Relaxed structures from a DFT study of interstitial C near the interface of SiO2 on the polar faces of 4H-SiC

They can include metastable forms and reference structures, such as a clean host or a free molecule. Learned potentials proposed many of the starting structures, and made any amorphous part.

A periodic cell (C92H8O63Si120, charge +3, net moment 1 μB), relaxed in r2SCAN:
283
Lattice="11.0972 0 0 -0.4268 11.089 0 -0.8096 0.6209 25.9901" pbc="T T T"
C 4.051 4.625 0.49
C 4.921 1.625 0.628
C 3.174 7.613 0.598
C 10.848 0.099 0.734
C 7.952 1.03 0.697
C 1.88 2.374 0.734
C 0.952 5.279 0.676
C 6.164 6.848 0.679
C 8.275 9.014 0.675
C 2.315 10.552 0.731
C 10.003 3.033 0.752
C 7.021 3.875 0.756
C 9.194 6.035 0.763
C 0.187 8.279 0.771
C 5.298 9.804 0.759
Si 3.62 2.892 1.208
Si 2.758 5.859 1.151
Si 7.022 10.313 1.238
Si 1.453 0.65 1.343
Si 6.579 2.161 1.323
Si 0.587 3.562 1.349
Si 5.729 5.122 1.277
Si 7.842 7.331 1.337
Si 4.876 8.078 1.31
Si 1.905 8.812 1.305
Si 9.972 9.493 1.34
Si 4.027 11.035 1.333
Si 8.727 4.292 1.366
Si -0.223 6.604 1.427
Si 9.62 1.348 1.457
C 3.614 2.891 3.145
C 2.744 5.834 3.11
C 1.459 0.658 3.244
C 6.586 2.139 3.216
C 0.614 3.613 3.227
C 8.732 4.347 3.241
C 5.723 5.1 3.181
C 7.874 7.303 3.215
C 4.876 8.06 3.2
C 1.91 8.787 3.197
C 9.987 9.504 3.224
C 7.029 10.3 3.17
C 4.033 11.024 3.222
C 9.583 1.377 3.296
C -0.224 6.562 3.27
Si 6.167 0.419 3.843
Si 3.194 1.174 3.815
Si 0.181 1.909 3.847
Si 5.304 3.378 3.826
Si 2.337 4.118 3.799
Si 7.431 5.58 3.84
Si 4.447 6.332 3.811
Si 1.5 7.065 3.838
Si 6.586 8.562 3.821
Si 3.607 9.297 3.844
Si 0.608 9.985 3.804
Si 8.284 2.626 3.867
Si 10.438 4.835 3.875
Si 9.571 7.793 3.871
Si 8.717 10.74 3.869
C 6.163 0.41 5.745
C 3.169 1.161 5.748
C 0.155 1.924 5.729
C 5.303 3.37 5.734
C 2.339 4.121 5.722
C 7.44 5.581 5.734
C 4.453 6.334 5.721
C 1.494 7.068 5.742
C 6.589 8.555 5.726
C 3.607 9.294 5.749
C 0.6 9.965 5.701
C 8.281 2.629 5.753
C 10.445 4.841 5.763
C 9.575 7.786 5.754
C 8.719 10.746 5.761
Si 1.417 0.636 6.066
Si 9.545 1.393 6.359
Si 6.575 2.133 6.372
Si 3.606 2.898 6.376
Si 0.647 3.631 6.372
Si 8.728 4.354 6.37
Si 5.731 5.102 6.356
Si 2.766 5.84 6.379
Si -0.216 6.571 6.369
Si 7.857 7.309 6.357
Si 4.888 8.055 6.369
Si 1.918 8.788 6.377
Si 9.984 9.502 6.37
Si 7.01 10.267 6.387
Si 4.039 11.008 6.38
C 1.01 0.515 7.9
C 9.524 1.411 8.245
C 8.748 4.352 8.25
C 5.752 5.118 8.242
C -0.205 6.587 8.248
C 7.861 7.311 8.235
C 6.579 2.136 8.26
C 3.671 2.929 8.288
C 0.663 3.619 8.269
C 2.767 5.843 8.284
C 4.895 8.06 8.271
C 1.915 8.814 8.287
C 9.978 9.475 8.268
C 7.033 10.273 8.286
C 4.102 11.02 8.289
C 1.971 0.831 8.659
Si 9.17 6.108 8.844
Si 7.834 0.924 8.937
Si 10.045 3.11 8.882
Si 7.01 3.862 8.856
Si 4.08 4.652 8.942
Si 1.055 5.369 8.933
Si 6.174 6.826 8.908
Si 3.205 7.551 8.938
Si 0.204 8.294 8.933
Si 8.27 9.002 8.923
Si 5.359 9.762 8.944
Si 4.912 1.667 8.975
Si 10.162 11.178 8.953
Si 2.031 2.659 9.082
Si 2.56 10.378 9.061
C 10.063 3.096 10.736
C 6.995 3.85 10.705
C 9.171 6.12 10.69
C 7.883 0.924 10.841
C 4.054 4.617 10.845
C 1.059 5.35 10.84
C 6.177 6.831 10.801
C 3.203 7.566 10.841
C 0.204 8.297 10.813
C 8.304 9.042 10.811
C 5.326 9.782 10.844
C -0.664 11.273 10.79
C 4.888 1.653 10.896
C 1.927 2.454 10.917
C 2.362 10.5 10.882
Si 8.738 4.36 11.138
Si 1.484 0.68 11.441
Si 5.788 5.098 11.428
Si -0.255 6.562 11.437
Si 7.89 7.295 11.425
Si 10.019 9.531 11.435
Si 9.586 1.437 11.495
Si 6.62 2.171 11.494
Si 0.592 3.651 11.528
Si 2.775 5.845 11.497
Si 4.915 8.057 11.503
Si 1.903 8.77 11.485
Si 7.034 10.278 11.478
Si 4.063 11.002 11.546
Si 3.64 2.921 11.576
C 8.751 4.34 12.859
C 1.483 0.679 13.283
C 5.827 5.082 13.3
C -0.278 6.537 13.33
C 7.91 7.272 13.312
C 1.884 8.79 13.339
C 10.025 9.563 13.289
C 6.632 2.178 13.416
C 2.792 5.859 13.392
C 4.929 8.055 13.433
C 7.032 10.281 13.354
C 4.035 10.98 13.441
C 9.595 1.453 13.453
C 3.601 2.926 13.509
C 0.569 3.634 13.452
Si 7.644 5.441 13.84
Si 8.365 2.884 13.925
Si 10.198 4.801 13.903
Si 9.602 7.819 13.889
Si 0.624 10.046 13.926
Si 6.185 0.429 14.014
Si 3.176 1.148 14.003
Si 0.233 1.878 14.032
Si 5.368 3.418 14.018
Si 4.566 6.299 13.968
Si 1.425 7.067 13.95
Si 6.672 8.528 14.004
Si 8.737 10.779 13.969
Si 2.255 4.202 14.096
Si 3.567 9.211 14.083
C 8.723 4.413 15.188
H 1.257 7.135 15.394
O 9.547 7.96 15.512
O 6.061 0.429 15.617
O 2.962 1.024 15.622
O 5.538 3.635 15.637
O 4.806 6.163 15.587
O 6.999 8.57 15.627
O 0.672 10.222 15.561
O 8.744 10.526 15.592
O 0.443 1.667 15.678
O 1.989 4.487 15.696
O 3.329 8.934 15.684
Si 8.494 9.018 16.18
Si 1.536 0.551 16.266
H 8.7 4.452 16.274
Si 5.195 4.92 16.576
Si 2.398 5.132 17.146
O 2.443 6.747 17.123
Si 6.234 0.745 17.187
H 10.431 1.803 17.169
Si 3.084 8.242 17.158
O 7.465 1.782 17.315
O 3.879 4.561 17.436
O 6.279 5.294 17.7
O 8.761 8.971 17.741
O 4.898 1.456 17.778
O 4.552 8.171 17.806
O 1.656 0.427 17.858
O 6.094 10.398 17.89
O 10.021 1.53 17.999
O 2.092 9.114 18.087
Si 8.604 2.162 18.402
O 1.495 4.569 18.36
O 8.722 3.784 18.519
O 8.956 6.488 18.709
Si 5.585 9.061 18.664
Si 8.393 7.987 18.972
Si 1.475 10.329 18.968
O 6.782 8.06 19.074
Si 4.567 2.215 19.179
O 3.001 2.593 19.301
Si 5.893 5.043 19.302
O 5.497 3.485 19.445
Si 8.711 5.083 19.492
O 0.05 10.022 19.65
Si 1.886 3.684 19.679
O 8.131 1.464 19.787
H 4.84 5.935 19.777
O 4.842 9.549 19.997
O 0.536 2.976 20.231
O 7.247 5.233 20.17
O 2.493 10.669 20.2
O 4.971 1.158 20.326
O 9.046 8.587 20.31
O 9.821 4.874 20.642
Si 4.048 10.758 20.686
Si 10.082 9.711 20.82
O 2.435 4.642 20.901
Si 8.657 1.178 21.279
Si -0.52 3.602 21.3
O 9.246 11.003 21.321
O 9.502 2.491 21.741
O 1.054 6.711 21.745
O -0.225 9.06 22.085
O 7.35 0.93 22.231
Si 1.637 5.254 22.171
O 4.506 10.65 22.242
O 0.389 4.238 22.517
Si 0.194 7.659 22.727
Si 5.616 11.511 23.056
O 9.954 6.816 23.174
O 2.508 5.527 23.52
O 5.224 1.553 23.848
O 1.128 7.919 24.042
O 8.812 4.461 24.081
O 4.101 3.696 24.211
O 3.945 8.173 24.249
O 9.762 2.023 24.302
O 5.085 5.972 24.306
O 6.701 8.213 24.27
O 2.404 10.113 24.322
O 8.711 10.356 24.317
O 6.149 10.63 24.304
O -0.001 11.219 24.312
O 2.606 1.587 24.352
Si 9.579 5.872 24.404
Si 3.672 5.173 24.577
Si 4.065 2.197 24.721
Si 2.445 8.552 24.724
Si 5.326 7.5 24.786
Si 7.314 9.656 24.8
Si 9.631 11.611 24.846
Si 1.5 11.311 24.865
Si 8.784 3.109 25.005
O 7.432 2.129 25.303
O -0.118 5.711 25.273
O 8.572 6.763 25.352
H 0.992 3.003 25.628
H 6.241 4.483 25.651
H -0.643 8.842 25.666
H 4.456 10.434 25.656

A periodic cell (C92H8O63Si120, charge +4), relaxed in r2SCAN:
283
Lattice="11.0972 0 0 -0.4268 11.089 0 -0.8096 0.6209 25.9901" pbc="T T T"
C 4.05 4.625 0.487
C 4.92 1.625 0.624
C 3.174 7.615 0.594
C 10.846 0.1 0.73
C 7.955 1.033 0.686
C 1.879 2.376 0.73
C 10.001 3.034 0.747
C 0.951 5.279 0.667
C 6.162 6.849 0.675
C 8.275 9.016 0.671
C 2.313 10.554 0.726
C 7.019 3.875 0.752
C 9.196 6.038 0.757
C 0.187 8.281 0.767
C 5.296 9.805 0.754
Si 2.755 5.863 1.146
Si 3.618 2.896 1.205
Si 7.018 10.315 1.233
Si 1.45 0.652 1.339
Si 6.572 2.165 1.32
Si 0.583 3.566 1.346
Si 5.724 5.126 1.273
Si 7.837 7.335 1.334
Si 4.872 8.08 1.306
Si 1.904 8.816 1.301
Si 9.969 9.496 1.337
Si 4.023 11.038 1.329
Si 8.723 4.296 1.362
Si -0.227 6.608 1.424
Si 9.62 1.352 1.455
C 3.613 2.891 3.143
C 2.743 5.834 3.106
C 1.458 0.659 3.241
C 6.587 2.139 3.212
C 0.613 3.614 3.224
C 8.731 4.349 3.238
C 5.722 5.1 3.179
C 7.874 7.304 3.212
C 4.875 8.061 3.197
C 1.91 8.788 3.194
C 9.986 9.505 3.221
C 7.029 10.301 3.165
C 4.032 11.024 3.219
C 9.582 1.378 3.294
C -0.224 6.563 3.267
Si 6.165 0.42 3.842
Si 3.193 1.175 3.812
Si 0.18 1.91 3.845
Si 5.302 3.379 3.823
Si 2.335 4.12 3.797
Si 7.429 5.582 3.838
Si 4.445 6.333 3.809
Si 1.499 7.067 3.836
Si 6.583 8.565 3.818
Si 3.605 9.298 3.842
Si 0.607 9.987 3.802
Si 8.283 2.628 3.865
Si 10.436 4.837 3.873
Si 9.57 7.795 3.869
Si 8.716 10.742 3.867
C 6.162 0.411 5.744
C 3.168 1.161 5.747
C 0.154 1.925 5.728
C 5.302 3.37 5.732
C 2.338 4.121 5.721
C 7.439 5.582 5.733
C 4.452 6.335 5.719
C 1.493 7.069 5.741
C 6.588 8.556 5.723
C 3.607 9.295 5.747
C 0.599 9.965 5.7
C 8.28 2.63 5.751
C 10.444 4.843 5.762
C 9.575 7.787 5.752
C 8.719 10.747 5.76
Si 1.416 0.637 6.062
Si 9.544 1.395 6.357
Si 6.575 2.134 6.37
Si 3.605 2.897 6.374
Si 0.645 3.632 6.371
Si 8.727 4.354 6.368
Si 5.73 5.102 6.353
Si 2.765 5.84 6.377
Si -0.216 6.572 6.367
Si 7.857 7.31 6.354
Si 4.887 8.055 6.366
Si 1.918 8.788 6.375
Si 9.985 9.502 6.368
Si 7.01 10.267 6.386
Si 4.038 11.008 6.378
C 1.01 0.517 7.898
C 9.523 1.413 8.246
C 8.747 4.353 8.25
C 5.75 5.118 8.241
C -0.205 6.587 8.248
C 7.861 7.312 8.233
C 6.578 2.136 8.26
C 3.67 2.929 8.287
C 0.662 3.62 8.271
C 2.766 5.843 8.283
C 4.895 8.06 8.269
C 1.916 8.813 8.286
C 9.979 9.476 8.268
C 7.033 10.273 8.285
C 4.102 11.02 8.289
C 1.971 0.83 8.659
Si 9.17 6.109 8.842
Si 7.833 0.923 8.936
Si 10.043 3.111 8.882
Si 7.008 3.862 8.854
Si 4.079 4.651 8.94
Si 1.055 5.37 8.932
Si 6.174 6.826 8.905
Si 3.205 7.55 8.936
Si 0.205 8.295 8.931
Si 8.271 9.003 8.921
Si 5.359 9.761 8.942
Si 4.911 1.666 8.974
Si 10.163 11.18 8.952
Si 2.03 2.658 9.081
Si 2.559 10.377 9.06
C 10.063 3.096 10.741
C 6.994 3.849 10.704
C 9.171 6.121 10.689
C 7.883 0.924 10.841
C 4.054 4.617 10.845
C 1.059 5.35 10.841
C 6.177 6.831 10.799
C 3.204 7.566 10.841
C 0.205 8.297 10.812
C 8.305 9.042 10.81
C 5.326 9.782 10.843
C -0.663 11.274 10.79
C 4.888 1.653 10.897
C 1.927 2.454 10.918
C 2.362 10.5 10.883
Si 8.731 4.366 11.137
Si 1.484 0.681 11.442
Si 5.785 5.101 11.427
Si -0.256 6.564 11.438
Si 7.888 7.298 11.424
Si 10.019 9.532 11.436
Si 9.584 1.437 11.499
Si 6.618 2.171 11.495
Si 0.593 3.653 11.532
Si 2.774 5.846 11.499
Si 4.914 8.059 11.504
Si 1.902 8.771 11.486
Si 7.032 10.279 11.479
Si 4.062 11.001 11.548
Si 3.64 2.921 11.579
C 8.762 4.329 12.86
C 1.486 0.677 13.284
C 5.835 5.076 13.298
C -0.275 6.534 13.332
C 7.915 7.266 13.31
C 1.887 8.787 13.34
C 10.028 9.56 13.29
C 6.635 2.175 13.418
C 2.796 5.857 13.395
C 4.934 8.052 13.432
C 7.035 10.278 13.355
C 4.038 10.976 13.441
C 9.598 1.449 13.456
C 3.605 2.924 13.511
C 0.573 3.633 13.453
Si 7.644 5.441 13.847
Si 8.364 2.883 13.935
Si 10.2 4.802 13.912
Si 9.603 7.819 13.897
Si 0.625 10.047 13.934
Si 6.184 0.428 14.023
Si 3.176 1.147 14.011
Si 0.236 1.878 14.042
Si 5.368 3.418 14.028
Si 4.567 6.299 13.976
Si 1.425 7.068 13.959
Si 6.672 8.529 14.011
Si 8.737 10.777 13.979
Si 2.255 4.202 14.107
Si 3.566 9.211 14.093
C 8.72 4.417 15.189
H 1.255 7.135 15.403
O 9.548 7.958 15.516
O 6.061 0.426 15.621
O 2.964 1.02 15.626
O 5.545 3.637 15.641
O 4.815 6.161 15.588
O 7.003 8.565 15.628
O 0.672 10.224 15.565
O 8.745 10.522 15.597
O 0.45 1.67 15.682
O 1.983 4.489 15.701
O 3.329 8.928 15.686
Si 8.496 9.015 16.191
Si 1.538 0.55 16.277
H 8.692 4.459 16.275
Si 5.198 4.919 16.586
O 2.443 6.745 17.122
Si 6.239 0.74 17.196
H 10.454 1.834 17.2
Si 2.395 5.13 17.156
Si 3.084 8.239 17.168
O 7.471 1.777 17.311
O 3.877 4.557 17.433
O 6.28 5.296 17.707
O 8.763 8.968 17.748
O 4.903 1.448 17.784
O 4.555 8.168 17.807
O 1.658 0.428 17.865
O 6.101 10.389 17.889
O 10.023 1.525 18.005
O 2.09 9.116 18.088
Si 8.606 2.161 18.404
O 1.494 4.564 18.365
O 8.727 3.784 18.51
O 8.959 6.485 18.708
Si 5.587 9.056 18.669
Si 8.395 7.982 18.98
Si 1.473 10.327 18.977
O 6.784 8.054 19.078
Si 4.57 2.211 19.185
O 3.005 2.591 19.301
Si 5.899 5.039 19.312
O 5.503 3.481 19.443
Si 8.718 5.079 19.491
O 0.045 10.022 19.649
Si 1.888 3.678 19.685
O 8.128 1.464 19.786
H 4.844 5.929 19.788
O 4.842 9.548 19.998
O 0.541 2.966 20.237
O 7.256 5.225 20.174
O 2.491 10.664 20.207
O 4.97 1.155 20.334
O 9.046 8.583 20.317
O 9.831 4.87 20.637
Si 4.047 10.755 20.689
Si 10.08 9.712 20.822
O 2.436 4.639 20.904
Si 8.655 1.178 21.279
Si -0.518 3.597 21.301
O 9.243 11.003 21.323
O 9.5 2.49 21.743
O 1.054 6.712 21.743
O -0.221 9.066 22.086
O 7.349 0.93 22.233
Si 1.635 5.254 22.169
O 4.505 10.643 22.246
O 0.388 4.238 22.52
Si 0.194 7.662 22.721
Si 5.615 11.508 23.052
O 9.952 6.82 23.168
O 2.504 5.529 23.522
O 5.224 1.549 23.849
O 1.125 7.92 24.041
O 8.806 4.464 24.079
O 4.106 3.697 24.209
O 3.945 8.175 24.246
O 2.602 1.593 24.349
O 9.755 2.021 24.299
O 5.087 5.972 24.305
O 6.704 8.211 24.269
O 2.407 10.116 24.32
O 8.713 10.351 24.315
O 6.149 10.631 24.306
O -0.002 11.221 24.307
Si 9.576 5.875 24.394
Si 3.673 5.174 24.569
Si 4.063 2.198 24.713
Si 2.444 8.553 24.715
Si 5.326 7.5 24.778
Si 7.314 9.656 24.793
Si 9.63 11.609 24.837
Si 1.499 11.313 24.856
Si 8.782 3.112 24.997
O 7.427 2.129 25.302
O -0.123 5.716 25.269
O 8.571 6.765 25.348
H 0.991 3.006 25.623
H 6.238 4.483 25.647
H -0.643 8.844 25.662
H 4.455 10.434 25.651

A periodic cell (C92H8O63Si120, charge +2), relaxed in r2SCAN:
283
Lattice="11.0972 0 0 -0.4268 11.089 0 -0.8096 0.6209 25.9901" pbc="T T T"
C 4.058 4.626 0.493
C 4.923 1.627 0.631
C 3.171 7.613 0.606
C 10.844 0.101 0.742
C 7.95 1.031 0.71
C 1.88 2.373 0.74
C 0.968 5.296 0.702
C 6.153 6.853 0.684
C 8.268 9.015 0.682
C 2.312 10.55 0.738
C 10.006 3.042 0.764
C 7.027 3.881 0.764
C 9.179 6.057 0.799
C 0.178 8.278 0.78
C 5.296 9.805 0.766
Si 2.751 5.844 1.142
Si 3.622 2.892 1.204
Si 7.026 10.311 1.238
Si 1.452 0.65 1.343
Si 6.586 2.166 1.321
Si 0.598 3.576 1.342
Si 5.733 5.122 1.272
Si 7.847 7.31 1.328
Si 4.873 8.073 1.308
Si 1.896 8.802 1.303
Si 9.971 9.485 1.336
Si 4.028 11.033 1.332
Si 8.733 4.308 1.366
Si -0.229 6.575 1.411
Si 9.622 1.354 1.456
C 3.614 2.892 3.147
C 2.747 5.834 3.114
C 1.458 0.658 3.25
C 6.585 2.142 3.22
C 0.615 3.613 3.232
C 8.731 4.348 3.249
C 5.723 5.102 3.184
C 7.867 7.307 3.22
C 4.874 8.062 3.204
C 1.908 8.786 3.201
C 9.983 9.504 3.227
C 7.026 10.301 3.175
C 4.031 11.025 3.224
C 9.582 1.378 3.3
C -0.224 6.563 3.275
Si 6.168 0.421 3.838
Si 3.194 1.175 3.81
Si 0.18 1.911 3.842
Si 5.305 3.38 3.822
Si 2.337 4.12 3.795
Si 7.432 5.584 3.836
Si 4.446 6.332 3.806
Si 1.495 7.059 3.83
Si 6.587 8.56 3.817
Si 3.605 9.295 3.839
Si 0.605 9.982 3.798
Si 8.284 2.629 3.863
Si 10.439 4.838 3.872
Si 9.571 7.786 3.861
Si 8.716 10.74 3.865
C 6.162 0.412 5.747
C 3.169 1.162 5.75
C 0.154 1.925 5.732
C 5.302 3.371 5.737
C 2.339 4.121 5.725
C 7.439 5.582 5.738
C 4.454 6.335 5.724
C 1.493 7.067 5.745
C 6.588 8.556 5.73
C 0.598 9.964 5.703
C 8.28 2.63 5.755
C 10.445 4.841 5.767
C 9.574 7.785 5.754
C 3.606 9.295 5.751
C 8.718 10.747 5.763
Si 1.416 0.637 6.053
Si 9.543 1.393 6.354
Si 6.574 2.135 6.368
Si 3.605 2.899 6.372
Si 0.646 3.632 6.368
Si 8.727 4.355 6.366
Si 5.73 5.104 6.352
Si 2.766 5.841 6.374
Si -0.217 6.572 6.363
Si 7.856 7.31 6.352
Si 4.887 8.056 6.364
Si 1.917 8.787 6.371
Si 9.982 9.5 6.364
Si 7.008 10.267 6.383
Si 4.037 11.009 6.375
C 1.005 0.515 7.894
C 9.522 1.412 8.246
C 5.751 5.118 8.244
C -0.206 6.587 8.249
C 7.86 7.311 8.236
C 6.578 2.137 8.261
C 3.67 2.929 8.289
C 0.662 3.619 8.27
C 8.748 4.353 8.252
C 2.766 5.843 8.286
C 4.894 8.06 8.272
C 1.914 8.814 8.287
C 9.976 9.474 8.269
C 7.032 10.274 8.287
C 4.102 11.021 8.29
C 1.967 0.83 8.653
Si 9.169 6.109 8.841
Si 7.833 0.924 8.934
Si 10.044 3.11 8.879
Si 7.009 3.863 8.854
Si 4.079 4.653 8.938
Si 1.054 5.369 8.929
Si 6.173 6.827 8.905
Si 3.204 7.552 8.935
Si 0.203 8.295 8.929
Si 8.269 9.003 8.919
Si 5.358 9.762 8.94
Si 10.16 11.178 8.947
Si 4.911 1.667 8.971
Si 2.03 2.657 9.077
Si 2.557 10.38 9.056
C 10.063 3.096 10.735
C 6.995 3.85 10.705
C 9.171 6.12 10.69
C 7.883 0.924 10.841
C 4.054 4.617 10.846
C 1.058 5.35 10.84
C 6.176 6.832 10.802
C 3.202 7.566 10.841
C 0.204 8.297 10.813
C 8.304 9.042 10.811
C 5.325 9.783 10.844
C -0.664 11.273 10.788
C 4.888 1.654 10.897
C 1.927 2.453 10.915
C 2.362 10.501 10.881
Si 8.739 4.359 11.135
Si 1.484 0.68 11.437
Si 5.788 5.098 11.425
Si -0.255 6.563 11.433
Si 7.889 7.295 11.421
Si 10.019 9.531 11.431
Si 9.586 1.437 11.49
Si 6.62 2.172 11.49
Si 0.593 3.65 11.524
Si 2.775 5.845 11.493
Si 4.914 8.057 11.499
Si 1.903 8.77 11.482
Si 7.033 10.278 11.475
Si 4.062 11.002 11.543
Si 3.64 2.921 11.572
C 8.75 4.342 12.858
C 1.483 0.679 13.282
C 5.826 5.082 13.299
C -0.279 6.537 13.329
C 7.909 7.273 13.311
C 1.884 8.791 13.338
C 10.024 9.564 13.287
C 6.632 2.179 13.416
C 2.791 5.86 13.391
C 4.928 8.056 13.433
C 7.031 10.281 13.354
C 4.035 10.981 13.441
C 9.594 1.453 13.452
C 3.6 2.926 13.509
C 0.569 3.635 13.451
Si 7.644 5.441 13.836
Si 8.365 2.884 13.922
Si 10.198 4.8 13.9
Si 1.425 7.067 13.947
Si 9.601 7.819 13.885
Si 0.624 10.046 13.923
Si 6.185 0.43 14.011
Si 3.175 1.148 14.001
Si 0.233 1.878 14.029
Si 5.367 3.419 14.015
Si 4.566 6.3 13.965
Si 6.672 8.528 14.001
Si 8.737 10.779 13.966
Si 2.255 4.201 14.093
Si 3.567 9.212 14.08
C 8.724 4.412 15.186
H 1.258 7.135 15.391
O 9.547 7.959 15.509
O 6.064 0.431 15.616
O 2.96 1.023 15.621
O 5.537 3.635 15.636
O 4.806 6.165 15.585
O 6.999 8.569 15.625
O 0.671 10.222 15.56
O 8.744 10.525 15.591
O 0.443 1.667 15.677
O 1.992 4.486 15.695
O 3.33 8.937 15.684
Si 8.494 9.017 16.177
Si 1.535 0.549 16.266
H 8.701 4.451 16.272
Si 5.196 4.921 16.572
Si 2.399 5.133 17.144
O 2.445 6.748 17.122
Si 6.234 0.744 17.186
H 10.425 1.8 17.157
Si 3.085 8.243 17.156
O 7.462 1.783 17.32
O 3.881 4.565 17.435
O 6.281 5.295 17.696
O 8.762 8.966 17.737
O 4.895 1.45 17.775
O 4.554 8.172 17.806
O 6.096 10.397 17.887
O 1.229 11.512 17.858
O 10.018 1.525 17.989
O 2.094 9.114 18.088
Si 8.606 2.158 18.405
O 1.496 4.571 18.356
O 8.727 3.78 18.519
O 8.957 6.484 18.708
Si 5.586 9.061 18.664
Si 8.396 7.984 18.971
Si 1.477 10.327 18.973
O 6.784 8.059 19.071
Si 4.566 2.213 19.176
O 3.003 2.598 19.296
Si 5.897 5.039 19.298
O 5.503 3.481 19.433
Si 8.717 5.079 19.496
Si 1.887 3.689 19.68
O 0.054 10.018 19.656
O 8.138 1.457 19.787
H 4.843 5.929 19.773
O 4.844 9.552 19.995
O 0.537 2.976 20.222
O 7.25 5.228 20.166
O 2.499 10.669 20.2
O 4.972 1.159 20.323
O 9.049 8.585 20.306
O 9.827 4.87 20.642
Si 4.054 10.76 20.693
Si 10.087 9.702 20.83
O 2.437 4.649 20.895
Si 8.661 1.173 21.285
Si -0.512 3.598 21.305
O 9.249 10.997 21.318
O 9.509 2.485 21.735
O 1.048 6.706 21.748
O -0.224 9.047 22.088
O 7.35 0.929 22.226
Si 1.644 5.256 22.177
O 4.516 10.652 22.244
O 0.406 4.225 22.511
Si 0.189 7.646 22.746
Si 5.62 11.517 23.069
O 9.956 6.806 23.19
O 2.523 5.531 23.513
O 5.22 1.566 23.835
O 1.13 7.912 24.049
O 8.82 4.463 24.085
O 4.093 3.696 24.21
O 9.763 2.029 24.306
O 5.086 5.975 24.307
O 3.937 8.17 24.252
O 6.679 8.234 24.261
O 2.394 10.109 24.323
O 8.706 10.364 24.32
O 6.154 10.649 24.317
O -0.005 11.226 24.317
O 2.611 1.58 24.354
Si 9.585 5.878 24.447
Si 3.676 5.175 24.588
Si 4.065 2.2 24.729
Si 2.441 8.549 24.739
Si 5.322 7.503 24.796
Si 7.312 9.659 24.813
Si 1.496 11.309 24.875
Si 9.627 11.618 24.858
Si 8.789 3.12 25.017
O 7.437 2.137 25.307
O -0.099 5.653 25.267
O 8.551 6.765 25.345
H 0.993 3.001 25.633
H 6.248 4.493 25.659
H -0.651 8.844 25.675
H 4.453 10.434 25.663
